Relaxed structures: C2/m Pt3Si(110) on I4/mcm CoSn2(100)

4 cells of Pt3Si(110) on 3 of CoSn2(100), with [001] along [001]; the film is strained by +0.8% and −2.4% in the plane and +1.1% along its normal. The learned potential PET-MAD placed the film on the substrate, for up to three pairs of terminations. DFT then relaxed up to 6 Å on each side of the interface, with the rest of the substrate held and the rest of the film rigid, and the same atoms of each slab alone.

The interface (24 Co, 72 Pt, 24 Si and 48 Sn atoms), relaxed in r2SCAN+rVV10:
168
Lattice="5.4157 0 0 0 18.8695 0 0 0 38.4" pbc="T T F"
Sn 5.414 1.487 6.558
Sn 2.707 4.789 6.568
Sn 5.414 7.777 6.558
Sn 2.707 11.079 6.568
Sn 5.414 14.066 6.558
Sn 2.707 17.369 6.568
Co 1.347 3.14 7.932
Co 4.06 3.138 7.932
Co 1.347 9.43 7.932
Co 4.06 9.428 7.932
Co 1.347 15.72 7.932
Co 4.06 15.718 7.932
Sn 2.705 1.003 8.444
Sn 5.412 5.281 8.446
Sn 2.705 7.293 8.444
Sn 5.412 11.571 8.446
Sn 2.705 13.583 8.444
Sn 5.412 17.861 8.446
Sn 5.414 2.022 9.801
Sn 2.705 4.265 9.796
Sn 5.414 8.312 9.801
Sn 2.705 10.555 9.796
Sn 5.414 14.601 9.801
Sn 2.705 16.844 9.796
Co 1.355 0 10.79
Co 1.355 6.29 10.79
Co 4.061 6.287 10.789
Co 1.355 12.579 10.79
Co 4.061 12.577 10.789
Co 4.061 18.867 10.789
Sn 2.708 2.096 11.818
Sn 0 4.194 11.818
Sn 2.708 8.386 11.818
Sn 0 10.483 11.818
Sn 2.708 14.676 11.818
Sn 0 16.773 11.818
Sn 0 1.049 12.866
Sn 2.708 5.241 12.866
Sn 0 7.338 12.866
Sn 2.708 11.531 12.866
Sn 0 13.628 12.866
Sn 2.708 17.821 12.866
Co 4.044 3.14 13.936
Co 1.343 9.41 13.936
Co 1.354 15.707 13.931
Co 4.06 15.741 13.943
Co 1.331 3.146 14.004
Co 4.041 9.419 13.982
Sn 2.701 1.089 14.948
Sn 5.376 5.21 14.916
Sn 2.704 7.347 14.932
Sn 0.009 11.472 14.868
Sn 2.698 13.647 14.856
Sn 0.034 17.791 14.906
Sn 2.669 10.437 16.142
Sn 0.031 14.702 16.124
Sn 2.716 16.726 16.076
Sn 0.009 2.101 16.201
Sn 2.663 4.174 16.201
Sn 5.382 8.392 16.208
Co 4.078 12.582 16.729
Co 1.312 6.309 16.841
Co 1.358 12.544 16.786
Co 4.099 18.859 16.808
Co 4.04 6.241 16.91
Co 1.362 18.829 16.918
Sn 2.837 14.268 18.046
Sn 5.41 4.461 18.085
Sn 2.729 8.016 18.144
Sn 5.191 10.822 18.064
Sn 2.696 1.695 18.202
Sn 0.054 16.968 18.175
Pt 2.911 17.658 18.803
Pt 0.434 13.557 19.057
Pt 0.821 0.266 19.742
Pt 4.042 6.162 19.841
Pt 3.919 15.425 20.099
Pt 1.334 6.948 20.203
Pt 1.15 11.059 20.204
Pt 4.186 2.196 20.335
Pt 3.832 11.983 20.322
Si 2.912 4.231 20.498
Si 0.138 8.954 20.53
Pt 3.216 9.191 20.453
Pt 1.231 16.147 20.489
Pt 0.592 4.318 20.59
Si 4.123 18.614 20.561
Si 2.107 13.875 20.724
Si 2.433 7.574 22.319
Si 5.093 12.259 22.326
Pt 4.632 17.043 22.304
Pt 2.138 2.874 22.403
Pt 4.765 7.57 22.372
Si 2.292 17.068 22.412
Pt 1.169 0.272 22.455
Si 5.233 2.757 22.479
Pt 4.052 4.942 22.519
Pt 2.014 12.316 22.488
Pt 1.304 9.654 22.572
Pt 4.019 14.339 22.553
Pt 3.875 0.755 22.811
Pt 1.339 5.558 22.915
Pt 3.992 10.239 22.913
Pt 1.27 14.939 22.936
Pt 4.052 3.022 24.567
Pt 1.339 7.769 24.593
Pt 4.05 12.48 24.612
Pt 1.315 17.217 24.603
Pt 1.333 3.629 25.003
Pt 4.041 8.347 25.003
Pt 1.333 13.064 25.003
Pt 4.041 17.782 25.003
Pt 0.528 0.992 25.06
Si 2.867 1.014 25.072
Si 0.159 5.731 25.072
Pt 3.236 5.709 25.06
Pt 0.528 10.427 25.06
Si 2.867 10.448 25.072
Pt 3.236 15.144 25.06
Si 0.159 15.166 25.072
Si 2.512 4.333 27.032
Pt 4.851 4.353 27.046
Pt 2.144 9.071 27.046
Si 5.219 9.05 27.032
Si 2.512 13.768 27.032
Pt 4.851 13.788 27.046
Pt 2.144 18.506 27.046
Si 5.219 18.485 27.032
Pt 4.043 1.717 27.101
Pt 1.335 6.434 27.101
Pt 4.043 11.152 27.101
Pt 1.335 15.869 27.101
Pt 1.325 2.297 27.518
Pt 4.033 7.014 27.518
Pt 1.325 11.732 27.518
Pt 4.033 16.449 27.518
Pt 1.431 4.563 29.174
Pt 4.138 9.28 29.174
Pt 1.431 13.998 29.174
Pt 4.138 18.715 29.174
Pt 1.416 0.444 29.558
Pt 3.35 2.476 29.643
Pt 4.124 5.161 29.558
Pt 0.643 7.193 29.643
Pt 1.416 9.878 29.558
Pt 3.35 11.911 29.643
Pt 4.124 14.596 29.558
Pt 0.643 16.628 29.643
Si 0.266 2.544 29.771
Si 2.973 7.261 29.771
Si 0.266 11.979 29.771
Si 2.973 16.696 29.771
Si 2.667 1.131 31.725
Pt 5.016 1.111 31.672
Pt 1.496 3.19 31.727
Pt 2.308 5.829 31.672
Si 5.375 5.848 31.725
Pt 4.204 7.908 31.727
Pt 5.016 10.546 31.672
Si 2.667 10.566 31.725
Pt 1.496 12.625 31.727
Pt 2.308 15.264 31.672
Si 5.375 15.283 31.725
Pt 4.204 17.343 31.727
Pt 4.248 3.825 31.921
Pt 1.54 8.543 31.921
Pt 4.248 13.26 31.921
Pt 1.54 17.977 31.921

The strained slab of C2/m Pt3Si(110) alone (72 Pt and 24 Si atoms), relaxed in r2SCAN+rVV10:
96
Lattice="5.4157 0 0 0 18.8695 0 0 0 25.6" pbc="T T F"
Pt 1.081 1.496 6.917
Pt 3.789 6.214 6.917
Pt 1.081 10.931 6.917
Pt 3.789 15.649 6.917
Pt 3.845 2.13 7.112
Si 2.684 4.179 7.111
Pt 1.137 6.847 7.112
Si 5.392 8.896 7.111
Pt 3.845 11.564 7.112
Si 2.684 13.614 7.111
Pt 1.137 16.282 7.112
Si 5.392 18.331 7.111
Pt 0.334 4.203 7.185
Pt 3.041 8.92 7.185
Pt 0.334 13.637 7.185
Pt 3.041 18.355 7.185
Si 5.072 2.767 9.075
Si 2.365 7.484 9.075
Si 5.072 12.202 9.075
Si 2.365 16.919 9.075
Pt 2 2.817 9.204
Pt 4.708 7.534 9.204
Pt 2 12.252 9.204
Pt 4.708 16.969 9.204
Pt 1.212 0.161 9.287
Pt 3.92 4.879 9.287
Pt 1.212 9.596 9.287
Pt 3.92 14.313 9.287
Pt 3.91 0.732 9.665
Pt 1.202 5.449 9.665
Pt 3.91 10.167 9.665
Pt 1.202 14.884 9.665
Pt 4.025 3.006 11.328
Pt 1.317 7.723 11.328
Pt 4.025 12.441 11.328
Pt 1.317 17.158 11.328
Pt 0.496 0.947 11.809
Si 2.835 0.969 11.821
Pt 1.302 3.584 11.752
Si 0.127 5.686 11.821
Pt 3.204 5.664 11.809
Pt 4.009 8.302 11.752
Pt 0.496 10.382 11.809
Si 2.835 10.403 11.821
Pt 1.302 13.019 11.752
Si 0.127 15.121 11.821
Pt 3.204 15.099 11.809
Pt 4.009 17.736 11.752
Pt 4.011 1.672 13.85
Si 2.48 4.288 13.781
Pt 4.82 4.308 13.794
Pt 1.304 6.389 13.85
Pt 2.112 9.026 13.794
Si 5.188 9.005 13.781
Pt 4.011 11.107 13.85
Si 2.48 13.723 13.781
Pt 4.82 13.743 13.794
Pt 1.304 15.824 13.85
Si 5.188 18.44 13.781
Pt 2.112 18.46 13.794
Pt 1.293 2.252 14.267
Pt 4.001 6.969 14.267
Pt 1.293 11.687 14.267
Pt 4.001 16.404 14.267
Pt 1.399 4.518 15.922
Pt 4.107 9.235 15.922
Pt 1.399 13.953 15.922
Pt 4.107 18.67 15.922
Pt 1.385 0.398 16.306
Pt 4.092 5.116 16.306
Pt 1.385 9.833 16.306
Pt 4.092 14.551 16.306
Pt 3.319 2.431 16.392
Pt 0.611 7.148 16.392
Pt 3.319 11.866 16.392
Pt 0.611 16.583 16.392
Si 0.234 2.499 16.519
Si 2.942 7.216 16.519
Si 0.234 11.934 16.519
Si 2.942 16.651 16.519
Pt 4.984 1.066 18.42
Pt 2.277 5.784 18.42
Pt 4.984 10.501 18.42
Pt 2.277 15.219 18.42
Si 2.635 1.086 18.474
Pt 1.464 3.145 18.475
Si 5.343 5.803 18.474
Pt 4.172 7.863 18.475
Si 2.635 10.521 18.474
Pt 1.464 12.58 18.475
Si 5.343 15.238 18.474
Pt 4.172 17.297 18.475
Pt 4.216 3.78 18.669
Pt 1.508 8.498 18.669
Pt 4.216 13.215 18.669
Pt 1.508 17.932 18.669

The interface (24 Co, 72 Pt, 24 Si and 48 Sn atoms), relaxed in r2SCAN+rVV10:
168
Lattice="5.4157 0 0 0 18.8695 0 0 0 38.4" pbc="T T F"
Sn 5.414 1.487 6.7
Sn 2.707 4.789 6.709
Sn 5.414 7.777 6.7
Sn 2.707 11.079 6.709
Sn 5.414 14.066 6.7
Sn 2.707 17.369 6.709
Co 1.347 3.14 8.073
Co 4.06 3.138 8.074
Co 1.347 9.43 8.073
Co 4.06 9.428 8.074
Co 1.347 15.72 8.073
Co 4.06 15.718 8.074
Sn 2.705 1.003 8.586
Sn 5.412 5.281 8.588
Sn 2.705 7.293 8.586
Sn 5.412 11.571 8.588
Sn 2.705 13.583 8.586
Sn 5.412 17.861 8.588
Sn 5.414 2.022 9.942
Sn 2.705 4.265 9.938
Sn 5.414 8.312 9.942
Sn 2.705 10.555 9.938
Sn 5.414 14.601 9.942
Sn 2.705 16.844 9.938
Co 1.355 0 10.931
Co 1.355 6.29 10.931
Co 4.061 6.287 10.931
Co 1.355 12.579 10.931
Co 4.061 12.577 10.931
Co 4.061 18.867 10.931
Sn 2.708 2.096 11.96
Sn 0 4.194 11.96
Sn 2.708 8.386 11.96
Sn 0 10.483 11.96
Sn 2.708 14.676 11.96
Sn 0 16.773 11.96
Sn 0 1.049 13.007
Sn 2.708 5.241 13.007
Sn 0 7.338 13.007
Sn 2.708 11.531 13.007
Sn 0 13.628 13.007
Sn 2.708 17.821 13.007
Co 4.048 3.133 14.082
Co 1.336 3.157 14.086
Co 1.348 9.407 14.077
Co 4.068 9.405 14.093
Co 1.367 15.744 14.088
Co 4.062 15.754 14.094
Sn 0.025 11.49 14.989
Sn 2.734 13.679 14.992
Sn 2.676 1.05 15.086
Sn 5.382 5.236 15.091
Sn 2.681 7.335 15.106
Sn 5.407 17.811 15.113
Sn 5.366 2.057 16.183
Sn 2.65 4.233 16.184
Sn 2.72 10.481 16.169
Sn 0.034 14.663 16.199
Sn 5.378 8.354 16.335
Sn 2.691 16.799 16.354
Co 4.08 12.536 16.896
Co 1.408 12.604 16.913
Co 1.302 0.034 17.128
Co 4.001 6.243 17.117
Co 4.033 0.065 17.267
Co 1.292 6.235 17.277
Sn 2.571 2.064 18.122
Sn 5.31 4.194 18.145
Sn 0.064 10.82 18.065
Sn 2.844 14.331 18.123
Sn 2.687 8.257 18.151
Sn 5.394 16.905 18.195
Si 4.763 0.734 19.444
Si 1.974 5.572 19.481
Pt 1.18 12.883 19.826
Pt 3.858 12.083 19.861
Pt 1.576 0.6 20.021
Pt 4.215 5.717 19.952
Pt 1.835 10.25 19.951
Pt 0.881 7.578 20.113
Pt 4.556 14.909 20.108
Pt 4.026 2.927 20.252
Pt 1.332 3.404 20.341
Pt 3.869 17.634 20.389
Pt 1.188 16.855 20.516
Pt 3.585 8.184 20.605
Si 5.081 9.968 20.71
Si 2.257 14.778 20.765
Si 4.996 13.081 21.813
Pt 3.648 1 22.125
Pt 0.88 5.611 22.052
Pt 3.419 10.521 22.31
Si 5.146 3.624 22.477
Pt 0.626 15.047 22.507
Si 2.341 17.986 22.506
Pt 0.938 1.586 22.56
Pt 3.609 6.248 22.618
Pt 0.748 11.19 22.574
Pt 2.75 13.176 22.561
Pt 2.795 3.659 22.698
Si 2.412 8.338 22.71
Pt 0.09 8.379 22.672
Pt 3.457 15.884 22.652
Pt 0.012 17.857 22.779
Pt 4.396 2.313 24.589
Pt 0.836 4.383 24.633
Pt 1.648 7.007 24.622
Pt 4.357 11.788 24.621
Si 2.053 2.277 24.658
Si 4.735 6.968 24.662
Pt 3.57 9.106 24.707
Si 2.052 11.718 24.682
Si 4.766 16.434 24.718
Pt 1.666 16.462 24.68
Pt 3.515 18.563 24.655
Pt 0.879 13.777 24.789
Pt 0.84 0.244 25.089
Pt 3.548 4.961 25.089
Pt 0.84 9.679 25.089
Pt 3.548 14.396 25.089
Pt 0.937 2.503 26.789
Pt 3.645 7.22 26.789
Pt 0.937 11.938 26.789
Pt 3.645 16.655 26.789
Pt 3.641 3.09 27.198
Pt 0.933 7.807 27.198
Pt 3.641 12.524 27.198
Pt 0.933 17.242 27.198
Pt 2.835 0.452 27.254
Si 5.174 0.474 27.267
Pt 0.128 5.17 27.254
Si 2.466 5.191 27.267
Pt 2.835 9.887 27.254
Si 5.174 9.909 27.267
Pt 0.128 14.604 27.254
Si 2.466 14.626 27.267
Pt 1.72 3.773 29.155
Pt 4.428 8.491 29.155
Pt 1.72 13.208 29.155
Pt 4.428 17.925 29.155
Pt 0.906 1.142 29.258
Pt 3.614 5.859 29.258
Pt 0.906 10.577 29.258
Pt 3.614 15.294 29.258
Si 4.829 3.842 29.522
Si 2.121 8.559 29.522
Si 4.829 13.276 29.522
Si 2.121 17.994 29.522
Pt 3.631 1.812 29.63
Pt 0.923 6.529 29.63
Pt 3.631 11.246 29.63
Pt 0.923 15.964 29.63
Pt 3.433 4.024 31.515
Pt 0.725 8.742 31.515
Pt 3.433 13.459 31.515
Pt 0.725 18.177 31.515
Pt 0.712 4.6 31.608
Pt 3.42 9.318 31.608
Pt 0.712 14.035 31.608
Pt 3.42 18.752 31.608
Pt 0.021 1.955 31.771
Si 2.313 1.963 31.756
Pt 2.729 6.672 31.771
Si 5.021 6.68 31.756
Pt 0.021 11.389 31.771
Si 2.313 11.397 31.756
Pt 2.729 16.107 31.771
Si 5.021 16.115 31.756

The strained slab of C2/m Pt3Si(110) alone (72 Pt and 24 Si atoms), relaxed in r2SCAN+rVV10:
96
Lattice="5.4157 0 0 0 18.8695 0 0 0 25.6" pbc="T T F"
Pt 1.761 0.744 6.982
Si 4.883 0.754 6.982
Si 2.175 5.474 6.983
Pt 4.469 5.462 6.982
Pt 1.76 10.18 6.981
Si 4.882 10.19 6.982
Si 2.174 14.907 6.983
Pt 4.468 14.896 6.983
Pt 3.784 2.827 7.113
Pt 1.076 7.546 7.118
Pt 3.783 12.262 7.116
Pt 1.075 16.979 7.115
Pt 1.067 3.416 7.203
Pt 3.773 8.134 7.211
Pt 1.064 12.851 7.208
Pt 3.772 17.567 7.206
Pt 3.549 0.937 9.113
Pt 0.841 5.652 9.114
Pt 3.547 10.37 9.113
Pt 0.84 15.089 9.113
Si 5.061 3.615 9.177
Si 2.356 8.331 9.192
Si 5.063 13.051 9.187
Si 2.355 17.769 9.185
Pt 0.864 1.591 9.493
Pt 3.574 6.305 9.493
Pt 0.864 11.024 9.493
Pt 3.572 15.743 9.494
Pt 2.741 3.67 9.568
Pt 0.034 8.387 9.569
Pt 2.742 13.106 9.568
Pt 0.034 17.823 9.568
Si 2.042 2.276 11.518
Pt 4.379 2.313 11.457
Pt 1.672 7.03 11.457
Si 4.75 6.992 11.519
Si 2.041 11.71 11.517
Pt 4.378 11.747 11.457
Si 4.749 16.428 11.518
Pt 1.67 16.464 11.457
Pt 0.82 4.379 11.555
Pt 3.527 9.096 11.553
Pt 0.818 13.814 11.553
Pt 3.526 18.531 11.553
Pt 0.822 0.227 11.933
Pt 3.53 4.944 11.933
Pt 0.822 9.662 11.933
Pt 3.53 14.379 11.933
Pt 0.919 2.486 13.633
Pt 3.627 7.203 13.633
Pt 0.919 11.921 13.633
Pt 3.627 16.638 13.633
Pt 3.622 3.073 14.042
Pt 0.914 7.79 14.042
Pt 3.622 12.507 14.042
Pt 0.914 17.225 14.042
Pt 2.817 0.435 14.098
Si 5.155 0.457 14.111
Pt 0.109 5.152 14.098
Si 2.447 5.174 14.111
Pt 2.817 9.87 14.098
Si 5.155 9.892 14.111
Pt 0.109 14.587 14.098
Si 2.447 14.609 14.111
Pt 1.702 3.756 15.999
Pt 4.41 8.474 15.999
Pt 1.702 13.191 15.999
Pt 4.41 17.908 15.999
Pt 0.887 1.125 16.102
Pt 3.595 5.842 16.102
Pt 0.887 10.56 16.102
Pt 3.595 15.277 16.102
Si 4.81 3.825 16.366
Si 2.103 8.542 16.366
Si 4.81 13.259 16.366
Si 2.103 17.977 16.366
Pt 3.612 1.795 16.474
Pt 0.904 6.512 16.474
Pt 3.612 11.229 16.474
Pt 0.904 15.947 16.474
Pt 3.414 4.007 18.36
Pt 0.707 8.725 18.36
Pt 3.414 13.442 18.36
Pt 0.707 18.16 18.36
Pt 0.693 4.583 18.452
Pt 3.401 9.3 18.452
Pt 0.693 14.018 18.452
Pt 3.401 18.735 18.452
Pt 0.002 1.938 18.615
Si 2.295 1.946 18.601
Pt 2.71 6.655 18.615
Si 5.003 6.663 18.601
Pt 0.002 11.372 18.615
Si 2.295 11.38 18.601
Pt 2.71 16.09 18.615
Si 5.003 16.098 18.601
